Relaxed point defects in SmZnAsO (P4/nmm)

Each is one defect in a periodic cell, named by the atoms that it adds and removes. Nearby atoms may have rearranged, and its site needn't be the most stable one. Unless it was free, the lattice is the bulk crystal's, which may come from another functional.

Zn in place of one As atom (As15O16Sm16Zn17, charge +1), loosely relaxed in r2SCAN:
64
Lattice="-7.9906 -7.9906 0 7.9906 -7.9906 0 0 -7.9906 8.9715" pbc="T T T"
Zn -2.976 -12.995 -0.001
Zn -4.944 -10.972 0.025
Zn 3.046 -11.007 0.016
Zn 5.017 -8.982 -0.001
Zn -5.064 -6.994 0.044
Zn 6.985 -6.992 0.002
Zn 1.005 -12.981 0.072
Zn 1.124 -9.054 0.095
Zn -6.984 -8.993 0.069
Zn 1.12 -4.935 0.093
As -0.966 -8.878 1.423
As -0.966 -5.104 1.427
As -0.986 -12.974 1.599
As 3.012 -12.989 1.614
As -4.977 -8.986 1.616
As 3.068 -8.999 1.6
As 7.006 -9.001 1.598
As 3.064 -4.994 1.599
Sm -2.999 -14.988 3.328
Sm -2.993 -11.004 3.331
Sm 4.996 -10.978 3.331
Sm -2.998 -6.996 3.346
Sm 0.988 -6.996 3.297
Sm 1.005 -14.986 3.406
Sm -6.986 -10.951 3.37
Sm 1.004 -11.03 3.368
O 2.972 -6.998 4.44
O -1.015 -14.986 4.508
O -3.013 -12.986 4.472
O 5.012 -12.985 4.459
O -4.986 -10.985 4.483
O -1 -10.993 4.474
O 3.003 -10.999 4.483
O 6.991 -10.991 4.473
O -2.976 -8.997 4.458
O 0.987 -9.001 4.451
O 4.978 -8.997 4.475
O -0.998 -6.997 4.47
O 0.986 -4.99 4.451
O 1.006 -16.961 4.582
O 2.998 -14.986 4.575
O 1.005 -13.01 4.583
Sm -1.056 -16.984 5.641
Sm -5.015 -13.004 5.599
Sm -1.057 -12.988 5.643
Sm 6.995 -12.995 5.611
Sm -0.994 -8.989 5.613
Sm 2.975 -8.982 5.601
Sm 3.059 -17.017 5.651
Sm 3.057 -12.957 5.653
As -3.242 -14.986 7.318
As -2.979 -18.985 7.387
As 1.034 -18.94 7.419
As -7.027 -14.981 7.424
As 5.03 -14.984 7.384
As -2.976 -10.984 7.385
As 1.036 -11.031 7.423
Zn 0.893 -14.989 7.522
Zn -1.195 -14.978 8.633
Zn 2.962 -14.988 8.83
Zn -3.048 -16.968 8.928
Zn -3.047 -13 8.927
Zn -0.995 -18.98 8.965
Zn -0.994 -10.987 8.965

Zn in place of one Sm atom (As16O16Sm15Zn17, charge -1), loosely relaxed in r2SCAN:
64
Lattice="-7.9906 -7.9906 0 7.9906 -7.9906 0 0 -7.9906 8.9715" pbc="T T T"
Zn -0.982 -14.98 0.019
Zn 0.997 -12.995 0.043
Zn -6.994 -8.972 0.045
Zn 0.997 -9.003 0
Zn -5.001 -6.99 0.01
Zn 0.996 -4.977 -0.001
As -1.006 -8.994 1.55
As 3.004 -8.996 1.545
As -1.009 -4.984 1.548
As 3.003 -4.986 1.545
As -1.018 -12.97 1.562
As 3.013 -12.971 1.56
As -4.979 -9 1.562
As 6.975 -9 1.565
Sm -2.925 -14.981 3.327
Sm 0.999 -11.053 3.325
Sm -2.992 -10.984 3.307
Sm 4.998 -10.984 3.308
Sm -6.991 -10.917 3.327
Sm -3.062 -6.99 3.324
Sm 1.002 -6.989 3.294
Zn 0.998 -14.982 4.177
O 1 -8.995 4.433
O -1.007 -6.989 4.428
O 3.003 -6.99 4.432
O 0.999 -4.984 4.433
O 0.999 -16.98 4.545
O -0.993 -14.98 4.537
O 2.993 -14.979 4.539
O -2.996 -12.982 4.462
O 0.998 -12.981 4.544
O 4.992 -12.98 4.463
O -4.994 -10.985 4.46
O -1.001 -10.984 4.458
O 2.996 -10.986 4.46
O 6.989 -10.985 4.459
O -2.997 -8.988 4.462
O 4.995 -8.987 4.463
Sm -1.026 -17.002 5.642
Sm 3.018 -17.002 5.643
Sm -5.005 -12.991 5.588
Sm -1.026 -12.956 5.642
Sm 3.017 -12.957 5.645
Sm 6.997 -12.99 5.585
Sm -0.994 -8.977 5.585
Sm 2.987 -8.981 5.587
As -2.992 -18.968 7.322
As -2.991 -10.985 7.321
As 1 -18.994 7.383
As -6.987 -14.979 7.384
As -3.01 -14.98 7.377
As 1.001 -14.98 7.397
As 5.022 -14.979 7.377
As 1.003 -10.965 7.382
Zn -4.969 -18.958 8.936
Zn -1.02 -18.992 8.939
Zn 3.023 -18.994 8.934
Zn 3.023 -14.981 8.942
Zn -1.017 -10.966 8.938
Zn -2.983 -20.95 8.952
Zn -3.011 -16.994 8.961
Zn 5.01 -16.997 8.956
Zn -1.015 -14.981 8.952
Zn -3.011 -12.962 8.954

One O vacancy (As32O31Sm32Zn32, charge +2), relaxed in r2SCAN:
127
Lattice="7.9906 7.9906 -8.9715 7.9906 -7.9906 -8.9715 -7.9906 7.9906 -8.9715" pbc="T T T"
As 6.979 6.991 -25.345
O 6.983 8.99 -22.46
O 7.036 5.04 -22.43
O 10.987 4.985 -22.397
O 5.004 6.998 -22.409
Sm 2.996 3.003 -21.291
Sm 7.004 3.006 -21.296
Sm 2.996 6.989 -21.266
Sm 7.016 7.017 -21.282
Sm 2.996 10.991 -21.267
As 4.987 4.985 -19.509
As 8.983 4.985 -19.515
As 4.998 8.989 -19.53
Zn 2.996 0.999 -17.977
Zn 6.99 1 -17.965
Zn 1.005 2.987 -17.957
Zn 4.986 2.985 -17.958
Zn 9 2.983 -17.959
Zn 12.971 2.982 -17.957
Zn 1 6.996 -17.955
Zn 4.991 6.996 -17.955
Zn 1 10.983 -17.954
Zn 4.991 10.983 -17.955
Zn 10.986 0.999 -17.933
Zn 2.996 4.987 -17.904
Zn 6.974 5.015 -17.928
Zn 2.996 8.99 -17.932
As 7.003 -1 -16.375
As 10.986 -0.995 -16.359
As -1.012 2.999 -16.374
As 7.003 2.999 -16.374
As 10.986 2.995 -16.359
As -1.01 7.004 -16.374
As 2.996 6.988 -16.358
As 7.002 7.003 -16.374
As -1.01 10.977 -16.373
As 2.996 10.992 -16.357
As 2.996 -0.939 -16.324
As 2.995 2.937 -16.324
Sm 0.817 0.999 -14.786
Sm 5.175 0.999 -14.785
Sm 8.982 -2.982 -14.591
Sm 12.992 -2.982 -14.591
Sm 9.021 0.999 -14.602
Sm 12.952 0.999 -14.603
Sm 1.022 4.969 -14.606
Sm 4.97 4.97 -14.607
Sm 8.982 4.981 -14.592
Sm 0.995 8.99 -14.619
Sm 4.996 8.99 -14.619
Sm 1.022 13.01 -14.606
O 6.946 -2.95 -13.458
O 10.987 -2.986 -13.458
O 1.131 -0.867 -13.46
O 4.861 -0.867 -13.46
O 7 0.999 -13.488
O 1.131 2.864 -13.461
O 4.861 2.865 -13.461
O -0.955 4.949 -13.458
O 6.946 4.95 -13.458
O 10.987 4.985 -13.459
O -2.983 6.976 -13.458
O 1.004 6.979 -13.48
O 4.987 6.979 -13.48
O 8.974 6.976 -13.458
O -0.991 8.99 -13.454
O 2.995 8.99 -13.468
O 6.982 8.99 -13.453
O -2.983 11.003 -13.458
O 1.004 10.999 -13.48
O 8.978 -0.992 -13.437
O 10.987 0.999 -13.444
O -2.986 2.99 -13.438
O 8.978 2.99 -13.437
O 2.996 5.003 -13.426
Sm 6.977 -4.985 -12.324
Sm 6.966 -0.973 -12.31
Sm -0.976 2.972 -12.311
Sm 6.967 2.972 -12.311
Sm -4.995 6.985 -12.319
Sm -0.987 6.983 -12.325
Sm 2.995 7.024 -12.313
Sm 6.977 6.983 -12.324
Sm 2.995 10.955 -12.313
Sm 2.996 -1.181 -12.136
Sm 2.995 3.178 -12.137
As 1.048 0.999 -10.594
As 4.943 0.999 -10.594
As 8.983 0.998 -10.558
As -2.994 8.989 -10.567
As 1.001 8.989 -10.562
As 4.991 8.989 -10.561
As 4.998 -3.006 -10.543
As 8.994 -3.006 -10.537
As -3.003 5.001 -10.538
As 0.993 5.003 -10.543
As 4.998 5.003 -10.543
As 8.995 5.002 -10.537
Zn 6.992 -6.991 -8.993
Zn 7.008 -2.975 -8.956
Zn 1.005 -0.986 -8.985
Zn 4.986 -0.986 -8.985
Zn -0.993 0.999 -8.988
Zn 6.985 0.999 -8.989
Zn 1.005 2.985 -8.984
Zn 4.986 2.985 -8.984
Zn -1.017 4.974 -8.957
Zn 7.008 4.974 -8.957
Zn -6.986 7 -8.986
Zn -3.004 7.001 -8.988
Zn 1.01 7.005 -8.987
Zn 4.981 7.006 -8.986
Zn 2.996 -2.994 -8.933
Zn 2.996 1 -8.929
Zn -4.994 5.001 -8.933
Zn 2.996 4.993 -8.933
As 2.996 -1 -7.383
As -0.989 2.987 -7.402
As 2.996 3 -7.382
Sm 5.001 -3.01 -5.621
Sm 0.992 0.999 -5.622
Sm 4.999 0.999 -5.623
Sm -3.02 5.019 -5.635
O 2.996 0.999 -4.484
O -3.004 3.009 -4.508
O 0.983 3.012 -4.486
As 0.994 0.998 -1.594

Zn in place of one As atom (As31O32Sm32Zn33, charge +3), relaxed in r2SCAN:
128
Lattice="7.9906 7.9906 -8.9715 7.9906 -7.9906 -8.9715 -7.9906 7.9906 -8.9715" pbc="T T T"
As 7.008 7.004 -25.302
Sm 5.01 8.989 -23.554
Sm 8.993 5.006 -23.541
O 6.988 4.988 -22.42
O 4.992 6.983 -22.428
Sm 2.994 2.991 -21.278
Sm 6.982 2.986 -21.275
Sm 11.006 2.984 -21.277
Sm 6.945 6.944 -21.271
Sm 2.991 6.976 -21.296
Sm 2.992 11.003 -21.296
As 4.975 4.962 -19.53
As 8.993 5.051 -19.522
As 4.982 8.988 -19.518
Zn 6.948 4.93 -17.962
Zn 11.038 4.927 -17.963
Zn 4.933 6.938 -17.986
Zn 1.008 6.959 -17.957
Zn 1.008 11.019 -17.957
Zn 4.932 11.039 -17.985
Zn 2.985 0.999 -17.914
Zn 6.982 0.999 -17.942
Zn 11.002 0.999 -17.942
Zn 1.003 2.978 -17.944
Zn 4.964 2.965 -17.935
Zn 8.992 2.971 -17.897
Zn 2.977 4.957 -17.92
Zn 6.836 8.989 -17.903
Zn 8.994 6.787 -17.796
Zn 2.979 8.99 -17.838
As 6.987 -1.003 -16.356
As 10.997 -1.001 -16.354
As 6.987 3.001 -16.356
As 10.997 3 -16.355
As -0.991 6.973 -16.351
As 6.987 7.024 -16.414
As -0.99 11.009 -16.351
As 2.987 -0.987 -16.329
As -0.983 2.985 -16.33
As 2.988 2.985 -16.329
As 3.003 6.973 -16.349
As 3.003 11.007 -16.349
Sm 4.987 0.999 -14.585
Sm 8.992 0.999 -14.601
Sm 1.003 4.982 -14.57
Sm 4.991 4.993 -14.603
Sm 8.993 4.988 -14.594
Sm -2.986 8.99 -14.587
Sm 1.001 8.99 -14.579
Sm 4.993 8.99 -14.589
Sm 1.004 0.999 -14.533
O 6.996 -3.007 -13.473
O 10.991 -3.006 -13.474
O 5.005 -1.007 -13.457
O 8.993 -1.001 -13.457
O 10.991 0.999 -13.452
O -2.999 3.005 -13.457
O 5.006 3.004 -13.458
O 8.993 2.998 -13.457
O 6.996 5.004 -13.473
O -2.997 6.993 -13.462
O 5.003 6.993 -13.465
O 3.002 8.99 -13.452
O -2.996 10.986 -13.463
O 3.009 -3.002 -13.448
O 1.004 -0.987 -13.356
O -0.991 0.999 -13.359
O 3 0.999 -13.359
O 6.995 0.999 -13.449
O 1.005 2.984 -13.356
O -1.002 5.001 -13.448
O 3.009 5 -13.449
O 1.003 6.986 -13.435
O -0.996 8.99 -13.447
O 1.003 10.993 -13.435
Sm 6.999 -4.999 -12.306
Sm 3.054 -1.047 -12.298
Sm 7.005 -1.016 -12.324
Sm -1.046 3.044 -12.299
Sm 3.055 3.045 -12.298
Sm 7.005 3.013 -12.324
Sm -4.997 6.997 -12.306
Sm -1.008 7.003 -12.303
Sm 3.016 7.005 -12.306
Sm 6.999 6.997 -12.306
As 5.023 -3.03 -10.558
As 8.994 -3.01 -10.553
As -3.016 5.025 -10.559
As 5.023 5.026 -10.559
As 8.995 5.005 -10.554
As 5.023 0.999 -10.546
As 9.004 0.998 -10.516
As 1.003 4.937 -10.549
As -3.004 8.989 -10.549
As 1.003 8.989 -10.549
As 5.006 8.989 -10.55
Zn 1.015 0.997 -10.225
Zn 5.029 -5.026 -8.962
Zn 5.07 -1.057 -9.014
Zn 5.07 3.054 -9.013
Zn -1.042 5.059 -8.991
Zn 3.047 5.062 -8.992
Zn -6.987 7.009 -8.973
Zn -3.027 7.022 -8.963
Zn 5.029 7.023 -8.963
Zn 7.008 -6.991 -8.943
Zn 7.023 -3.034 -8.948
Zn 3.183 0.999 -8.919
Zn 7.035 1 -8.877
Zn -5.015 5.031 -8.949
Zn 7.024 5.032 -8.949
Zn 1.001 7.017 -8.925
Zn 1.004 3.199 -8.826
As 3.012 -0.973 -7.442
As -1.003 2.966 -7.444
As 3.012 2.971 -7.442
Sm 5.007 -2.997 -5.63
Sm 1.003 0.999 -5.614
Sm -3 4.996 -5.631
Sm 1.002 5.001 -5.623
Sm 5.007 4.996 -5.631
O 3 -2.986 -4.502
O 1.002 -0.999 -4.497
O -0.993 0.999 -4.487
O 3 0.999 -4.488
O -2.988 2.995 -4.494
O 1.002 2.996 -4.496
As 1.001 0.998 -1.579

Zn in place of one As atom (As31O32Sm32Zn33, charge +2, atomic moments summing to 0.5 μB), relaxed in r2SCAN:
128
Lattice="7.9906 7.9906 -8.9715 7.9906 -7.9906 -8.9715 -7.9906 7.9906 -8.9715" pbc="T T T"
As 7.005 7.007 -25.309
Sm 8.99 5.005 -23.55
Sm 5.008 8.989 -23.543
O 6.983 4.988 -22.43
O 4.994 6.982 -22.422
Sm 2.993 2.99 -21.295
Sm 6.983 2.984 -21.291
Sm 10.997 2.984 -21.29
Sm 6.955 6.938 -21.254
Sm 2.989 6.974 -21.295
Sm 2.989 11.004 -21.295
As 8.99 4.923 -19.556
As 4.971 4.966 -19.528
As 4.992 8.988 -19.511
Zn 0.999 2.978 -17.951
Zn 6.973 4.927 -17.969
Zn 11.009 4.926 -17.967
Zn 4.951 6.948 -17.967
Zn 8.994 6.861 -18.037
Zn 0.996 6.965 -17.961
Zn 0.996 11.013 -17.961
Zn 2.987 0.999 -17.925
Zn 6.984 0.999 -17.946
Zn 10.998 0.999 -17.947
Zn 4.971 2.971 -17.938
Zn 8.993 2.954 -17.934
Zn 13.009 2.97 -17.938
Zn 2.977 4.963 -17.923
Zn 2.974 8.989 -17.869
Zn 6.854 8.989 -17.879
As 6.986 -0.994 -16.358
As 10.997 -0.992 -16.356
As 6.986 2.992 -16.359
As 10.996 2.989 -16.357
As -1.001 6.976 -16.355
As 2.996 6.977 -16.358
As 7.029 6.989 -16.441
As -1.002 11.005 -16.355
As 2.994 11.002 -16.358
As 2.984 -0.984 -16.337
As -0.985 2.982 -16.337
As 2.984 2.982 -16.337
Sm 4.982 0.998 -14.574
Sm 8.99 0.999 -14.6
Sm 0.999 4.983 -14.578
Sm 4.992 4.99 -14.612
Sm 8.991 4.992 -14.613
Sm 0.999 8.99 -14.604
Sm 4.991 8.989 -14.613
Sm 1.001 0.999 -14.527
O 3.006 -3.003 -13.458
O 6.994 -3.004 -13.479
O 10.987 -3.003 -13.478
O 4.995 -1.008 -13.451
O 8.99 -1.003 -13.461
O 4.996 3.005 -13.451
O 8.991 3 -13.461
O -1.008 5 -13.458
O 3.006 5 -13.458
O 6.994 5.002 -13.478
O -3.005 6.994 -13.482
O 1 6.993 -13.462
O 5.003 6.994 -13.483
O -1.003 8.99 -13.467
O 3.002 8.989 -13.469
O -3.005 10.984 -13.483
O 0.999 10.986 -13.462
O 1 -0.995 -13.362
O 6.99 0.999 -13.444
O 10.99 0.999 -13.443
O -2.997 3.005 -13.45
O 1 2.992 -13.362
O -0.986 0.999 -13.349
O 2.987 0.999 -13.348
Sm 6.996 -5.001 -12.324
Sm 3.035 -1.053 -12.283
Sm 7.001 -1.017 -12.325
Sm -1.036 3.05 -12.283
Sm 7.001 3.014 -12.325
Sm 3.036 3.05 -12.283
Sm -4.998 6.997 -12.323
Sm -1.007 7.004 -12.319
Sm 3.006 7.004 -12.319
Sm 6.996 6.998 -12.324
As 5.017 -3.023 -10.556
As 8.99 -3.009 -10.554
As -3.019 5.02 -10.557
As 5.017 5.02 -10.556
As 8.99 5.006 -10.554
As 1 5.066 -10.585
As -3.005 8.988 -10.556
As 1 8.989 -10.563
As 5.005 8.989 -10.557
As 4.99 0.998 -10.537
As 8.984 0.998 -10.524
Zn 0.997 0.999 -10.333
Zn 1 3.128 -9.068
Zn 7.003 -6.992 -8.955
Zn 7.01 -3.027 -8.951
Zn 5.033 -1.042 -8.992
Zn -3.04 3.039 -8.995
Zn 5.032 3.039 -8.993
Zn -5.013 5.026 -8.951
Zn 7.01 5.026 -8.952
Zn -1.018 5.062 -8.998
Zn 3.018 5.062 -8.996
Zn -6.991 7.009 -8.979
Zn -3.019 7.015 -8.966
Zn 1.002 7.034 -8.962
Zn 5.019 7.017 -8.967
Zn 3.122 0.996 -8.905
Zn 7.004 0.999 -8.887
As 2.963 -1.006 -7.464
As -0.964 3 -7.47
As 2.959 3.001 -7.469
Sm 4.997 -3.001 -5.639
Sm 0.998 0.999 -5.645
Sm 4.999 0.999 -5.64
Sm -2.999 4.998 -5.64
Sm 1 4.997 -5.642
Sm 4.998 4.998 -5.641
O 2.996 -2.99 -4.505
O 0.999 -0.997 -4.506
O -0.998 0.999 -4.513
O 2.996 0.999 -4.512
O -2.988 2.993 -4.512
O 0.999 2.994 -4.506
As 1 0.998 -1.587

One Zn vacancy (As32O32Sm32Zn31, charge -2), relaxed in r2SCAN:
127
Lattice="7.9906 7.9906 -8.9715 7.9906 -7.9906 -8.9715 -7.9906 7.9906 -8.9715" pbc="T T T"
As 7.008 7.015 -25.35
O 6.994 4.994 -22.431
O 10.986 4.986 -22.405
O 4.994 6.991 -22.429
Sm 2.996 2.979 -21.259
Sm 10.987 2.988 -21.277
Sm 2.997 6.984 -21.277
Sm 6.994 6.99 -21.288
Sm 2.997 10.994 -21.277
As 4.974 4.965 -19.505
As 8.982 4.984 -19.521
As 4.999 8.989 -19.525
Zn 6.957 1 -17.994
Zn 1.167 2.821 -17.954
Zn 4.825 2.82 -17.953
Zn 1.01 6.97 -17.973
Zn 4.983 6.97 -17.973
Zn 8.975 6.971 -17.96
Zn 1.009 11.008 -17.972
Zn 10.987 0.999 -17.925
Zn 8.97 2.984 -17.938
Zn 2.997 4.946 -17.859
Zn 6.942 4.946 -17.934
Zn 10.987 4.986 -17.942
Zn 2.996 8.99 -17.936
Zn 6.987 8.99 -17.917
As 6.976 -0.976 -16.378
As 10.987 -1.003 -16.36
As -0.984 2.975 -16.378
As 6.976 2.975 -16.377
As 10.987 3.001 -16.36
As -0.995 6.979 -16.373
As 2.996 7.016 -16.366
As 6.987 6.979 -16.373
As -0.996 11.001 -16.373
As 2.996 10.964 -16.365
As 2.997 -0.991 -16.301
As 2.996 2.989 -16.301
Sm 1.016 0.999 -14.631
Sm 4.976 0.999 -14.631
Sm 8.981 0.999 -14.609
Sm 12.992 0.999 -14.61
Sm 1.019 4.985 -14.615
Sm 4.973 4.985 -14.615
Sm 8.988 4.996 -14.6
Sm 1.009 8.99 -14.623
Sm 4.982 8.99 -14.623
Sm 1.019 12.994 -14.615
O 6.989 -2.997 -13.46
O 10.987 -2.999 -13.453
O 0.999 -0.999 -13.455
O 4.993 -0.999 -13.455
O 8.99 -1 -13.457
O -0.998 0.999 -13.46
O 6.99 0.999 -13.46
O 10.987 0.999 -13.457
O -2.997 2.997 -13.457
O 0.999 2.996 -13.456
O 4.993 2.996 -13.455
O 8.99 2.997 -13.457
O -0.997 4.995 -13.46
O 6.989 4.995 -13.46
O -2.996 6.994 -13.466
O 1.003 6.995 -13.465
O 4.989 6.995 -13.465
O -0.987 8.99 -13.494
O 2.996 8.99 -13.462
O 6.979 8.99 -13.495
O -2.996 10.985 -13.466
O 1.003 10.984 -13.465
O 4.989 10.984 -13.465
O 2.996 0.999 -13.445
O 2.996 5.003 -13.434
Sm 2.996 -0.998 -12.314
Sm 6.989 -1.001 -12.316
Sm -0.997 2.998 -12.317
Sm 2.996 2.996 -12.315
Sm 6.989 2.998 -12.317
Sm -4.994 7.01 -12.287
Sm -1.004 7.013 -12.311
Sm 2.996 7 -12.306
Sm 6.996 7.013 -12.311
Sm -1.004 10.966 -12.31
As 8.984 0.998 -10.553
As 0.992 5.003 -10.55
As 5.001 5.003 -10.55
As -2.971 8.989 -10.624
As 1.026 8.988 -10.551
As 4.966 8.988 -10.551
As 5.001 -3.007 -10.55
As 9.009 -3.026 -10.533
As 0.996 0.998 -10.544
As 4.996 0.998 -10.545
As -3.016 5.021 -10.534
As 9.009 5.021 -10.534
Zn 7.026 -6.99 -9.021
Zn 5.012 -5.006 -8.967
Zn 7.041 -3.044 -8.963
Zn 5.006 -1.019 -8.989
Zn 2.996 0.999 -8.958
Zn -3.008 3.017 -9.001
Zn 0.985 3.016 -8.989
Zn 5.006 3.016 -8.99
Zn -1.048 5.043 -8.963
Zn 2.997 5.004 -8.971
Zn 7.041 5.043 -8.963
Zn 0.98 7.003 -8.967
Zn 5.013 7.003 -8.967
Zn -6.823 7.167 -8.983
Zn -3.165 7.167 -8.983
Zn 6.996 0.999 -8.946
Zn -4.993 5.041 -8.887
As 2.996 -1.004 -7.399
As -1.004 3.011 -7.401
As 2.997 3.003 -7.4
Sm 4.995 -2.995 -5.629
Sm 0.999 0.999 -5.635
Sm 4.993 0.999 -5.635
Sm -3.018 5.003 -5.643
Sm 0.997 4.993 -5.629
Sm 4.995 4.993 -5.629
O 2.996 -2.994 -4.481
O 0.999 -0.997 -4.494
O 2.996 0.999 -4.499
O 0.999 2.994 -4.495
Sm -0.994 2.975 -3.34
As 0.972 0.998 -1.652
